Relaxed structures from a DFT study of atomic I adsorbed on Si-terminated C54-TiSi2(111) precovered with 17.6 Si per nm²

They can include metastable forms and reference structures, such as a clean host or a free molecule. Learned potentials proposed many of the starting structures, and made any amorphous part.

A slab (ISi72Ti24), relaxed in rev-vdW-DF2 with the first 30 atoms held:
97
Lattice="11.8869 0 0 -3.2621 11.4608 0 0 0 25" pbc="T T F"
Si 0.07 2.651 6
Si 6.014 2.651 6
Si 2.945 6.471 6
Si 8.889 6.471 6
Si -0.123 10.292 6
Si 5.82 10.292 6
Si 3.042 1.896 6.934
Si 8.986 1.896 6.934
Si -0.026 5.716 6.934
Si 5.917 5.716 6.934
Si 2.849 9.536 6.934
Si 8.792 9.536 6.934
Ti 5.072 0.384 7.256
Ti 11.016 0.384 7.256
Ti 2.004 4.204 7.256
Ti 7.947 4.204 7.256
Ti -1.065 8.024 7.256
Ti 4.879 8.024 7.256
Ti -0.968 3.448 8.19
Ti 4.975 3.448 8.19
Ti 1.907 7.269 8.19
Ti 7.85 7.269 8.19
Ti -1.162 11.089 8.19
Ti 4.782 11.089 8.19
Si 1.062 1.936 8.512
Si 7.005 1.936 8.512
Si 3.937 5.757 8.512
Si 9.88 5.757 8.512
Si 0.868 9.577 8.512
Si 6.812 9.577 8.512
Si 4 1.21 9.413
Si 9.955 1.212 9.438
Si 0.949 5.025 9.439
Si 6.862 5.016 9.428
Si -2.134 8.834 9.407
Si 3.802 8.848 9.42
Si 2.917 3.45 9.716
Si 8.852 3.48 9.743
Si -0.14 7.27 9.693
Si 5.75 7.276 9.7
Si 2.7 11.111 9.689
Si 8.644 11.081 9.693
Si 5.91 2.685 10.628
Si 2.867 6.529 10.619
Si 8.83 6.483 10.619
Si -0.246 10.298 10.608
Si -0.006 2.705 10.655
Si 5.703 10.318 10.655
Ti 7.726 8.761 10.949
Ti 2.039 1.148 11.039
Ti 1.805 8.846 11.023
Ti 7.955 1.201 11.06
Ti -0.992 5.024 11.134
Ti 4.887 4.985 11.063
Ti 4.87 0.34 11.9
Ti 10.875 0.393 11.948
Ti 1.92 4.184 11.931
Ti -1.192 8.018 11.883
Ti 7.819 4.185 12.045
Ti 4.761 7.994 12.03
Si 6.841 6.551 12.062
Si -2.276 10.312 12.052
Si 3.708 10.4 12.092
Si 3.967 2.699 12.224
Si 9.89 2.765 12.16
Si 0.983 6.637 12.173
Si 0.869 1.977 13.024
Si 6.705 9.688 13.048
Si 6.63 1.861 13.138
Si 3.529 5.908 13.132
Si 9.835 5.924 13.234
Si 0.516 9.594 13.156
Si 8.594 8.124 13.305
Si 8.754 0.447 13.424
Si 5.627 4.126 13.544
Si 2.623 8.35 13.461
Si 2.626 0.273 13.595
Si 0.071 4.918 13.673
Si 7.519 5.738 14.331
Si -2.945 11.047 14.315
Si 10.774 1.565 14.495
Si 3.241 3.5 14.509
Si 9.113 3.459 14.492
Si 5.334 6.747 14.541
Si 3.927 10.364 14.529
Si -0.901 8.016 14.555
Si 1.45 6.661 14.81
Si 0.832 3.21 15.046
Si 5.76 8.95 15.108
Si 6.071 0.849 15.317
Si 3.768 1.339 15.335
Si 6.924 3.05 15.36
Si 1.194 8.954 15.532
Si 8.247 9.043 15.481
Si 9.581 5.579 15.637
Si 3.48 5.585 15.66
I 2.66 0.873 17.529

A slab (ISi72Ti24), relaxed in rev-vdW-DF2 with the first 30 atoms held:
97
Lattice="11.8869 0 0 -3.2621 11.4608 0 0 0 25" pbc="T T F"
Si 0.07 2.651 6
Si 6.014 2.651 6
Si 2.945 6.471 6
Si 8.889 6.471 6
Si -0.123 10.292 6
Si 5.82 10.292 6
Si 3.042 1.896 6.934
Si 8.986 1.896 6.934
Si -0.026 5.716 6.934
Si 5.917 5.716 6.934
Si 2.849 9.536 6.934
Si 8.792 9.536 6.934
Ti 5.072 0.384 7.256
Ti 11.016 0.384 7.256
Ti 2.004 4.204 7.256
Ti 7.947 4.204 7.256
Ti -1.065 8.024 7.256
Ti 4.879 8.024 7.256
Ti -0.968 3.448 8.19
Ti 4.975 3.448 8.19
Ti 1.907 7.269 8.19
Ti 7.85 7.269 8.19
Ti -1.162 11.089 8.19
Ti 4.782 11.089 8.19
Si 1.062 1.936 8.512
Si 7.005 1.936 8.512
Si 3.937 5.757 8.512
Si 9.88 5.757 8.512
Si 0.868 9.577 8.512
Si 6.812 9.577 8.512
Si 3.991 1.202 9.405
Si 9.953 1.215 9.43
Si 0.933 5.043 9.433
Si 6.855 5.02 9.417
Si -2.127 8.836 9.413
Si 3.785 8.861 9.418
Si 2.884 3.456 9.682
Si 8.853 3.491 9.736
Si -0.139 7.283 9.71
Si 5.732 7.295 9.671
Si 2.698 11.129 9.702
Si 8.648 11.079 9.694
Si 5.945 2.679 10.647
Si 2.868 6.532 10.613
Si 8.86 6.486 10.624
Si -0.231 10.292 10.605
Si 5.708 10.323 10.643
Si 0.007 2.728 10.653
Ti 7.735 8.766 10.949
Ti 2.002 1.115 11.002
Ti 4.863 4.954 11.017
Ti 7.963 1.196 11.071
Ti 1.808 8.851 11.062
Ti -0.981 5.034 11.159
Ti 4.879 0.373 11.933
Ti 1.914 4.211 11.934
Si 6.789 6.506 11.91
Ti -1.182 7.996 11.914
Ti 10.904 0.367 11.963
Si 3.897 2.695 12.04
Ti 4.765 7.991 12.013
Si 9.909 2.725 12.107
Ti 7.861 4.194 12.071
Si -2.235 10.266 12.072
Si 3.724 10.404 12.084
Si 0.997 6.64 12.175
Si 0.869 1.995 12.997
Si 6.68 9.687 13.039
Si 3.561 5.891 13.097
Si 6.748 1.847 13.2
Si 0.522 9.628 13.184
Si 9.814 5.806 13.325
Si 8.502 8.043 13.26
Si 2.608 0.282 13.527
Si 8.792 0.452 13.468
Si 5.659 4.241 13.465
Si 2.688 8.396 13.524
Si 0.137 5.021 13.789
Si 7.399 5.93 14.263
Si -2.921 11.102 14.285
Si 4.268 1.669 14.408
Si 9.172 3.422 14.419
Si 3.029 3.688 14.427
Si 10.71 1.545 14.522
Si 3.836 10.477 14.513
Si 5.223 6.796 14.615
Si 1.514 6.721 14.865
Si 0.758 3.151 15.035
Si 5.661 9.009 15.118
Si -1.944 7.693 15.217
Si 6.962 3.211 15.253
Si 0.203 8.616 15.31
Si 8.08 9.216 15.45
Si 6.183 0.987 15.595
Si 9.212 5.472 15.806
Si 3.461 5.621 15.804
I 0.732 9.973 17.366

A slab (ISi72Ti24), relaxed in rev-vdW-DF2 with the first 30 atoms held:
97
Lattice="11.8869 0 0 -3.2621 11.4608 0 0 0 25" pbc="T T F"
Si 0.07 2.651 6
Si 6.014 2.651 6
Si 2.945 6.471 6
Si 8.889 6.471 6
Si -0.123 10.292 6
Si 5.82 10.292 6
Si 3.042 1.896 6.934
Si 8.986 1.896 6.934
Si -0.026 5.716 6.934
Si 5.917 5.716 6.934
Si 2.849 9.536 6.934
Si 8.792 9.536 6.934
Ti 5.072 0.384 7.256
Ti 11.016 0.384 7.256
Ti 2.004 4.204 7.256
Ti 7.947 4.204 7.256
Ti -1.065 8.024 7.256
Ti 4.879 8.024 7.256
Ti -0.968 3.448 8.19
Ti 4.975 3.448 8.19
Ti 1.907 7.269 8.19
Ti 7.85 7.269 8.19
Ti -1.162 11.089 8.19
Ti 4.782 11.089 8.19
Si 1.062 1.936 8.512
Si 7.005 1.936 8.512
Si 3.937 5.757 8.512
Si 9.88 5.757 8.512
Si 0.868 9.577 8.512
Si 6.812 9.577 8.512
Si 3.994 1.204 9.404
Si 9.952 1.199 9.427
Si 0.946 5.049 9.419
Si 6.87 5.027 9.423
Si -2.127 8.833 9.414
Si 3.797 8.854 9.44
Si 2.886 3.465 9.667
Si 8.84 3.47 9.721
Si -0.151 7.282 9.709
Si 5.759 7.287 9.698
Si 2.71 11.121 9.726
Si 8.657 11.072 9.688
Si 0.007 2.7 10.644
Si 5.952 2.695 10.646
Si 2.882 6.531 10.594
Si 8.805 6.502 10.607
Si -0.228 10.304 10.623
Si 5.687 10.295 10.677
Ti 2.01 1.136 11.001
Ti -1.043 4.985 11.013
Ti 4.882 4.988 11.028
Ti 7.735 8.779 10.959
Ti 7.957 1.163 11.055
Ti 1.794 8.847 11.088
Ti 4.877 0.404 11.935
Ti 10.955 0.382 11.932
Ti 1.91 4.221 11.928
Ti -1.146 8.025 11.947
Si 3.907 2.726 11.999
Si 9.886 2.699 12.048
Ti 4.797 8.002 12.025
Ti 7.834 4.174 12.06
Si 0.958 6.587 12.142
Si 6.837 6.557 12.091
Si -2.222 10.282 12.096
Si 3.663 10.377 12.26
Si 0.899 2.006 13.024
Si 9.661 5.847 13.049
Si 3.595 5.858 13.13
Si 6.759 9.691 13.07
Si 6.84 1.847 13.197
Si 0.578 9.681 13.27
Si 8.86 0.417 13.415
Si 5.604 4.217 13.404
Si 2.649 8.097 13.395
Si 8.66 8.145 13.383
Si -0.061 4.884 13.506
Si 2.654 0.368 13.558
Si 9.439 3.538 14.34
Si 4.333 1.916 14.376
Si 7.579 5.998 14.448
Si -0.33 7.095 14.448
Si -2.905 11.039 14.364
Si 10.767 1.488 14.487
Si 2.95 3.853 14.499
Si 5.341 6.815 14.626
Si 3.737 10.597 14.687
Si 0.707 3.286 15.023
Si 5.592 9.075 15.022
Si 7.197 3.508 15.058
Si 1.671 9.584 15.444
Si 9.861 5.64 15.543
Si 1.831 7.266 15.5
Si 8.05 9.106 15.492
Si 6.304 1.324 15.572
Si 3.64 5.693 15.913
I 0.301 10.879 17.194

A slab (ISi72Ti24), relaxed in rev-vdW-DF2 with the first 30 atoms held:
97
Lattice="11.8869 0 0 -3.2621 11.4608 0 0 0 25" pbc="T T F"
Si 0.07 2.651 6
Si 6.014 2.651 6
Si 2.945 6.471 6
Si 8.889 6.471 6
Si -0.123 10.292 6
Si 5.82 10.292 6
Si 3.042 1.896 6.934
Si 8.986 1.896 6.934
Si -0.026 5.716 6.934
Si 5.917 5.716 6.934
Si 2.849 9.536 6.934
Si 8.792 9.536 6.934
Ti 5.072 0.384 7.256
Ti 11.016 0.384 7.256
Ti 2.004 4.204 7.256
Ti 7.947 4.204 7.256
Ti -1.065 8.024 7.256
Ti 4.879 8.024 7.256
Ti -0.968 3.448 8.19
Ti 4.975 3.448 8.19
Ti 1.907 7.269 8.19
Ti 7.85 7.269 8.19
Ti -1.162 11.089 8.19
Ti 4.782 11.089 8.19
Si 1.062 1.936 8.512
Si 7.005 1.936 8.512
Si 3.937 5.757 8.512
Si 9.88 5.757 8.512
Si 0.868 9.577 8.512
Si 6.812 9.577 8.512
Si 3.997 1.202 9.414
Si 9.953 1.215 9.436
Si 0.931 5.039 9.437
Si 6.857 5.012 9.421
Si -2.116 8.838 9.405
Si 3.788 8.86 9.42
Si 5.734 7.281 9.647
Si 2.89 3.451 9.696
Si 8.857 3.487 9.741
Si -0.133 7.287 9.726
Si 2.702 11.128 9.719
Si 8.647 11.077 9.688
Si 2.854 6.519 10.608
Si 8.871 6.5 10.616
Si -0.226 10.292 10.637
Si 5.697 10.318 10.63
Si -0.006 2.719 10.657
Si 5.94 2.679 10.659
Ti 7.73 8.766 10.901
Ti 2.005 1.119 11
Ti 4.867 4.961 11.034
Ti 7.966 1.192 11.097
Ti 1.812 8.849 11.06
Ti -0.99 5.038 11.163
Ti 10.892 0.373 11.95
Ti 1.898 4.194 11.94
Si 6.794 6.523 11.886
Ti 4.749 7.99 11.943
Ti 4.88 0.375 11.966
Ti -1.175 8.004 11.95
Si 3.901 2.701 12.092
Si 9.909 2.736 12.14
Ti 7.873 4.214 12.06
Si -2.279 10.262 12.065
Si 3.729 10.395 12.111
Si 1.024 6.639 12.194
Si 0.87 1.979 12.996
Si 6.598 9.623 13.021
Si 3.555 5.884 13.103
Si 6.782 1.877 13.222
Si 8.459 8.05 13.193
Si 0.587 9.601 13.228
Si 9.804 5.798 13.323
Si 2.589 0.243 13.527
Si 8.811 0.418 13.475
Si 5.693 4.255 13.521
Si 2.719 8.387 13.517
Si 0.14 5.062 13.786
Si 7.354 5.959 14.282
Si -2.94 11.119 14.282
Si 4.202 1.626 14.454
Si 10.705 1.576 14.524
Si 9.106 3.432 14.463
Si 3.073 3.712 14.463
Si 5.235 7.057 14.493
Si 4.013 10.361 14.576
Si 1.429 6.826 14.889
Si 0.787 3.192 15.002
Si -1.817 7.749 15.081
Si 8.044 9.175 15.315
Si 6.903 3.14 15.351
Si 6.179 0.892 15.485
Si 0.25 8.828 15.523
Si 3.487 5.746 15.685
Si 5.659 8.996 15.742
Si 9.23 5.544 15.76
I 5.141 8.983 18.194
